Relaxed crystal structures

SrHfSnS5 (Imma), relaxed in r2SCAN:
{"group": "Imma", "cell": {"a": 6.623, "b": 12.607, "c": 8.777}, "sites": [["Sr", "4a", 0, 0, 0], ["Hf", "4c", 0.25, 0.25, 0.25], ["Sn", "4e", 0, 0.25, 0.6521], ["S", "4e", 0, 0.25, 0.0372], ["S", "8g", 0.25, 0.6142, 0.25], ["S", "8h", 0, 0.1205, 0.3825]]}

SrHfSnS5 (Pbam), relaxed in r2SCAN:
{"group": "Pbam", "cell": {"a": 9.625, "b": 10.974, "c": 7.431}, "sites": [["Sr", "4g", 0.1265, 0.1766, 0], ["Hf", "4f", 0, 0.5, 0.2401], ["Sn", "4h", 0.3924, 0.3547, 0.5], ["S", "4e", 0, 0, 0.2768], ["S", "4g", 0.1721, 0.4491, 0], ["S", "4h", 0.1452, 0.4118, 0.5], ["S", "8i", 0.3827, 0.2085, 0.2426]]}

SrHfSnS5 (Cmc21), relaxed in r2SCAN:
{"group": "Cmc2_1", "cell": {"a": 3.725, "b": 13.031, "c": 15.481}, "sites": [["Sr", "4a", 0.5, 0.4539, 0.25], ["Hf", "4a", 0, 0.2003, 0.1027], ["Sn", "4a", 0, 0.1999, 0.4015], ["S", "4a", 0, 0.279, 0.2491], ["S", "4a", 0.5, 0.074, 0.1304], ["S", "4a", 0.5, 0.0693, 0.3775], ["S", "4a", 0.5, 0.3318, 0.0664], ["S", "4a", 0.5, 0.3322, 0.4361]]}

SrHfSnS5 (C2/c), relaxed in r2SCAN:
{"group": "C2/c", "cell": {"a": 8.576, "b": 11.288, "c": 9.277, "beta": 113.85}, "sites": [["Sr", "4e", 0, 0.3379, 0.25], ["Hf", "4a", 0, 0, 0], ["Sn", "4e", 0, 0.6837, 0.25], ["S", "4e", 0, 0.0723, 0.25], ["S", "8f", 0.1206, 0.2088, 0.5982], ["S", "8f", 0.1908, 0.444, 0.9528]]}

SrHfSnS5 (C2/m), relaxed in r2SCAN:
{"group": "C2/m", "cell": {"a": 27.55, "b": 3.848, "c": 8.006, "beta": 97.72}, "sites": [["Sr", "4i", 0.3441, 0, 0.6415], ["Hf", "4i", 0.7798, 0, 0.1808], ["Sn", "4i", 0.925, 0, 0.1441], ["S", "4i", 0.8629, 0, 0.3507], ["S", "4i", 0.2471, 0, 0.3377], ["S", "4i", 0.3051, 0, -0.004], ["S", "4i", 0.9051, 0, 0.8486], ["S", "4i", 0.4743, 0, 0.2429]]}

SrHfSnS5 (P21/m), relaxed in r2SCAN:
{"group": "P2_1/m", "cell": {"a": 8.629, "b": 3.76, "c": 46.607, "beta": 90.41}, "sites": [["Sr", "2e", 0.564, 0.75, 0.0539], ["Sr", "2e", 0.0655, 0.75, 0.0958], ["Sr", "2e", 0.9488, 0.25, 0.206], ["Sr", "2e", 0.4569, 0.25, 0.2421], ["Hf", "2e", 0.1722, 0.25, 0.0168], ["Hf", "2e", 0.6801, 0.25, 0.133], ["Hf", "2e", 0.3343, 0.75, 0.1661], ["Hf", "2e", 0.798, 0.75, 0.2852], ["Sn", "2e", 0.0876, 0.25, 0.3308], ["Sn", "2e", 0.3593, 0.75, 0.3781], ["Sn", "2e", 0.6149, 0.25, 0.4271], ["Sn", "2e", 0.8716, 0.75, 0.4757], ["S", "2e", 0.2922, 0.25, 0.0642], ["S", "2e", 0.3358, 0.75, 0.9958], ["S", "2e", 0.9864, 0.75, 0.0314], ["S", "2e", 0.7938, 0.25, 0.0854], ["S", "2e", 0.843, 0.75, 0.1542], ["S", "2e", 0.4907, 0.75, 0.1184], ["S", "2e", 0.2232, 0.75, 0.2148], ["S", "2e", 0.1686, 0.25, 0.1457], ["S", "2e", 0.5213, 0.25, 0.1803], ["S", "2e", 0.7252, 0.75, 0.2334], ["S", "2e", 1.0101, 0.25, 0.2765], ["S", "2e", 0.2916, 0.75, 0.3232], ["S", "2e", 0.5637, 0.25, 0.3726], ["S", "2e", 0.8201, 0.75, 0.4215], ["S", "2e", 0.0767, 0.25, 0.4701], ["S", "2e", 0.6197, 0.25, 0.297], ["S", "2e", 0.8918, 0.75, 0.3384], ["S", "2e", 0.1571, 0.25, 0.3844], ["S", "2e", 0.4106, 0.75, 0.4324], ["S", "2e", 0.6666, 0.25, 0.4812]]}

SrHfSnS5 (P212121), relaxed in r2SCAN:
{"group": "P2_12_12_1", "cell": {"a": 9.652, "b": 7.492, "c": 11.311}, "sites": [["Sr", "4a", 0.5731, 0.7083, 0.0836], ["Hf", "4a", 0.9927, -0.0026, 0.2553], ["Sn", "4a", 0.3636, 0.2647, 0.0452], ["S", "4a", 0.1445, 0.2386, 0.1602], ["S", "4a", 0.537, 0.3344, 0.1814], ["S", "4a", 0.3324, 0.5274, 0.9266], ["S", "4a", 0.3739, -0.024, 0.9544], ["S", "4a", 0.8541, 0.2606, 0.323]]}

SrHfSnS5 (P21), relaxed in r2SCAN:
{"group": "P2_1", "cell": {"a": 6.506, "b": 7.251, "c": 40.934, "beta": 93.13}, "sites": [["Sr", "2a", 0.7214, 0.0473, 0], ["Sr", "2a", 0.8182, 0.8743, 0.1191], ["Sr", "2a", 0.2636, 0.3742, 0.1191], ["Sr", "2a", 0.8224, 0.0474, 0.2339], ["Sr", "2a", 0.3385, 0.547, 0.2339], ["Hf", "2a", 0.2719, -0.0402, 0.0603], ["Hf", "2a", 0.7696, 0.4598, 0.0602], ["Hf", "2a", 0.3075, -0.0321, 0.1815], ["Hf", "2a", 0.8168, 0.4681, 0.1815], ["Hf", "2a", 0, -0.0635, 0.5], ["Sn", "2a", 0.5, 0.1865, 0.5], ["Sn", "2a", 0.9479, -0.0629, 0.35], ["Sn", "2a", 0.9496, 0.4364, 0.3485], ["Sn", "2a", 0.4467, 0.1872, 0.3488], ["Sn", "2a", 0.4459, 0.6854, 0.3495], ["S", "2a", 0.8399, 0.4422, 0], ["S", "2a", 0.4504, 0.2664, 0.0485], ["S", "2a", 0.583, 0.7664, 0.0485], ["S", "2a", 0.09, 0.6547, 0.0708], ["S", "2a", 0.9586, 0.1547, 0.0708], ["S", "2a", 0.7026, 0.4792, 0.1196], ["S", "2a", 0.3796, -0.0208, 0.1197], ["S", "2a", 0.5006, 0.2687, 0.1895], ["S", "2a", 0.6295, 0.7688, 0.1895], ["S", "2a", 0.1257, 0.6556, 0.168], ["S", "2a", -0.0105, 0.1556, 0.168], ["S", "2a", 0.9038, 0.4449, 0.2403], ["S", "2a", 0.261, 0.9445, 0.2403], ["S", "2a", 0.609, -0.0632, 0.3133], ["S", "2a", 0.5945, 0.4381, 0.3125], ["S", "2a", 0.0985, 0.1842, 0.3131], ["S", "2a", 0.1032, 0.6874, 0.3134], ["S", "2a", 0.2961, -0.0626, 0.3847], ["S", "2a", 0.2912, 0.4346, 0.3847], ["S", "2a", 0.7903, 0.1905, 0.3844], ["S", "2a", 0.7922, 0.6836, 0.3844], ["S", "2a", 0.6566, -0.0635, 0.4647], ["S", "2a", 0.6562, 0.4366, 0.4647], ["S", "2a", 0.1497, 0.1864, 0.4647], ["S", "2a", 0.1498, 0.6866, 0.4647]]}

SrHfSnS5 (P21/c), relaxed in r2SCAN:
{"group": "P2_1/n", "cell": {"a": 9.545, "b": 14.324, "c": 6.848, "beta": 106.34}, "sites": [["Sr", "4e", 0.1675, 0.1133, 0.1166], ["Hf", "4e", 0.8312, 0.0733, 0.3748], ["Sn", "4e", 0.0384, 0.3645, 0.2249], ["S", "4e", 0.0095, 0.963, 0.2743], ["S", "4e", 0.9806, 0.2126, 0.3388], ["S", "4e", 0.1771, 0.4544, 0.5063], ["S", "4e", 0.166, 0.3099, 0.9893], ["S", "4e", 0.8225, 0.4422, 0.033]]}

SrHfSnS5 (P21/m), relaxed in r2SCAN:
{"group": "P2_1/m", "cell": {"a": 8.569, "b": 3.763, "c": 23.685, "beta": 91.18}, "sites": [["Sr", "2e", 0.4453, 0.25, 0.111], ["Sr", "2e", 0.9564, 0.25, 0.1821], ["Hf", "2e", 0.8264, 0.75, 0.0324], ["Hf", "2e", 0.3027, 0.75, 0.2674], ["Sn", "2e", 0.5953, 0.25, 0.3579], ["Sn", "2e", 0.8703, 0.75, 0.4515], ["S", "2e", 0.7202, 0.75, 0.1285], ["S", "2e", 0.3389, 0.75, 0.0082], ["S", "2e", 0.0179, 0.25, 0.0603], ["S", "2e", 0.2252, 0.75, 0.1655], ["S", "2e", 0.5156, 0.25, 0.2506], ["S", "2e", 0.8, 0.75, 0.3433], ["S", "2e", 0.0751, 0.25, 0.4411], ["S", "2e", 0.1239, 0.25, 0.2904], ["S", "2e", 0.3985, 0.75, 0.3723], ["S", "2e", 0.6671, 0.25, 0.4636]]}

SrHfSnS5 (C2/m), relaxed in r2SCAN:
{"group": "C2/m", "cell": {"a": 12.775, "b": 3.736, "c": 46.929, "beta": 93.48}, "sites": [["Sr", "4i", 0.0646, 0, 0.083], ["Sr", "4i", 0.1089, 0, 0.2842], ["Sr", "4i", 0.4308, 0, 0.8161], ["Hf", "4i", 0.16, 0, 0.7649], ["Hf", "4i", 0.1833, 0, 0.8668], ["Hf", "4i", 0.1946, 0, 0.9675], ["Sn", "4i", 0.1193, 0, 0.6642], ["Sn", "4i", 0.2268, 0, 0.5328], ["Sn", "4i", 0.3224, 0, 0.4019], ["S", "4i", 0.0509, 0, 0.6115], ["S", "4i", 0.1081, 0, 0.816], ["S", "4i", 0.1461, 0, 0.4812], ["S", "4i", 0.1692, 0, 0.021], ["S", "4i", 0.1873, 0, 0.1442], ["S", "4i", 0.2132, 0, 0.7141], ["S", "4i", 0.2058, 0, 0.224], ["S", "4i", 0.2584, 0, 0.9177], ["S", "4i", 0.2504, 0, 0.3488], ["S", "4i", 0.3061, 0, 0.5846], ["S", "4i", 0.4008, 0, 0.4535], ["S", "4i", 0.435, 0, 0.043], ["S", "4i", 0.446, 0, 0.1225], ["S", "4i", 0.4744, 0, 0.2451], ["S", "4i", 0.4896, 0, 0.6735]]}

SrHfSnS5 (C2/m), relaxed in r2SCAN:
{"group": "C2/m", "cell": {"a": 12.719, "b": 3.738, "c": 78.617, "beta": 93.63}, "sites": [["Sr", "4i", 0.0659, 0, 0.0496], ["Sr", "4i", 0.5723, 0, 0.11], ["Sr", "4i", 0.1125, 0, 0.1707], ["Sr", "4i", 0.6196, 0, 0.2313], ["Sr", "4i", 0.16, 0, 0.2913], ["Hf", "4i", 0.8062, 0, 0.0194], ["Hf", "4i", 0.8187, 0, 0.0796], ["Hf", "4i", 0.8424, 0, 0.1404], ["Hf", "4i", 0.8663, 0, 0.2011], ["Hf", "4i", 0.8907, 0, 0.262], ["Sn", "4i", 0.933, 0, 0.3222], ["Sn", "4i", 0.3791, 0, 0.3618], ["Sn", "4i", 0.8366, 0, 0.401], ["Sn", "4i", 0.3001, 0, 0.4406], ["Sn", "4i", 0.7664, 0, 0.4802], ["S", "4i", 0.1693, 0, 0.0126], ["S", "4i", 0.4364, 0, 0.0256], ["S", "4i", 0.7435, 0, 0.0492], ["S", "4i", 0.4485, 0, 0.0733], ["S", "4i", 0.1892, 0, 0.0861], ["S", "4i", 0.8944, 0, 0.11], ["S", "4i", 0.2077, 0, 0.1339], ["S", "4i", 0.4771, 0, 0.1468], ["S", "4i", 0.7905, 0, 0.1707], ["S", "4i", 0.4959, 0, 0.1946], ["S", "4i", 0.2366, 0, 0.2076], ["S", "4i", 0.9417, 0, 0.2314], ["S", "4i", 0.256, 0, 0.2554], ["S", "4i", 0.5255, 0, 0.2679], ["S", "4i", 0.8384, 0, 0.2924], ["S", "4i", 0.5629, 0, 0.3165], ["S", "4i", 0.3031, 0, 0.3302], ["S", "4i", 0.0051, 0, 0.3535], ["S", "4i", 0.7514, 0, 0.3704], ["S", "4i", 0.4627, 0, 0.3923], ["S", "4i", 0.2111, 0, 0.4103], ["S", "4i", 0.9249, 0, 0.4313], ["S", "4i", 0.6755, 0, 0.4501], ["S", "4i", 0.3908, 0, 0.4707], ["S", "4i", 0.1422, 0, 0.4898]]}
